Relaxed point defects in Ni4B3 (C2/c)

Each is one defect in a periodic cell, named by the atoms that it adds and removes. Nearby atoms may have rearranged, and its site needn't be the most stable one. Unless it was free, the lattice is the bulk crystal's, which may come from another functional.

One interstitial Li atom (B36LiNi48), relaxed in r2SCAN with the lattice free:
85
Lattice="4.7788 2.4473 -7.647 0.0024 9.785 0.0002 9.4189 -2.444 0.1563" pbc="T T T"
Ni 5.053 11.011 -7.609
Ni 7.611 11.005 -7.596
Ni 13.896 1.204 -7.49
Ni 10.755 3.638 -7.525
Ni 8.2 3.67 -7.548
Ni 13.898 6.102 -7.453
Ni 11.365 6.098 -7.434
Ni 8.196 8.576 -7.388
B 9.463 2.064 -7.087
B 6.345 4.523 -7.142
B 9.486 6.951 -7.084
B 6.324 9.424 -7.108
B 12.594 9.4 -7.051
B 12.609 4.496 -7.045
Ni 12.538 2.747 -5.969
Ni 6.258 2.785 -5.999
Ni 6.277 7.67 -6.016
Ni 9.397 10.132 -5.975
Ni 9.375 5.23 -5.944
Ni 12.514 7.696 -5.907
B 4.388 6.911 -5.799
B 4.36 2.012 -5.73
B 10.648 2.002 -5.642
B 7.494 4.448 -5.627
B 10.637 6.88 -5.58
B 7.489 9.371 -5.602
Ni 5.61 5.222 -5.387
Ni 11.897 0.346 -5.272
Ni 8.753 2.795 -5.298
Ni 11.896 5.233 -5.252
Ni 8.762 7.646 -5.268
Ni 5.586 10.125 -5.349
B 5.543 6.971 -4.271
B 5.519 2.085 -4.231
B 8.682 4.496 -4.158
B 8.682 9.397 -4.189
B 11.797 2.066 -4.138
B 11.821 6.948 -4.128
Ni 3.679 6.122 -4.012
Ni 3.66 1.226 -3.816
Ni 9.917 1.204 -3.79
Ni 7.39 6.095 -3.753
Ni 4.251 8.554 -3.763
Ni 7.382 1.209 -3.742
Ni 4.205 3.679 -3.726
Ni 6.778 3.676 -3.706
Ni 9.95 6.096 -3.669
Ni 10.531 8.53 -3.692
Ni 6.81 8.564 -3.749
Ni 10.549 3.641 -3.614
B 2.346 2.755 -3.375
B 5.515 0.352 -3.299
B 5.482 5.294 -3.307
B 2.405 7.681 -3.327
B 8.658 2.791 -3.231
B 8.661 7.698 -3.234
Ni 5.427 2.041 -2.178
Ni 2.034 4.362 -2.227
Ni 5.466 7.036 -2.198
Ni 2.293 9.461 -2.224
Ni 8.6 -0.344 -2.123
Ni 8.589 4.544 -2.102
B 3.543 2.842 -1.868
B 6.724 5.358 -1.872
Li 3.535 5.824 -1.881
B 3.542 7.926 -1.856
B 6.697 0.404 -1.83
B 9.82 7.752 -1.753
B 9.768 2.904 -1.686
Ni 1.661 2.037 -1.551
Ni 4.793 -0.322 -1.499
Ni 7.881 2.11 -1.458
Ni 5.041 4.367 -1.505
Ni 1.617 7.04 -1.528
Ni 7.941 6.981 -1.466
B 1.566 0.351 -0.417
B 7.853 0.354 -0.359
B 4.738 2.754 -0.355
B 1.61 5.297 -0.433
B 4.687 7.688 -0.4
B 7.84 5.244 -0.323
Ni 0.31 3.676 -0.041
Ni 2.884 3.676 -0.015
Ni 5.956 6.086 0.042
Ni 6.557 -1.242 0.093
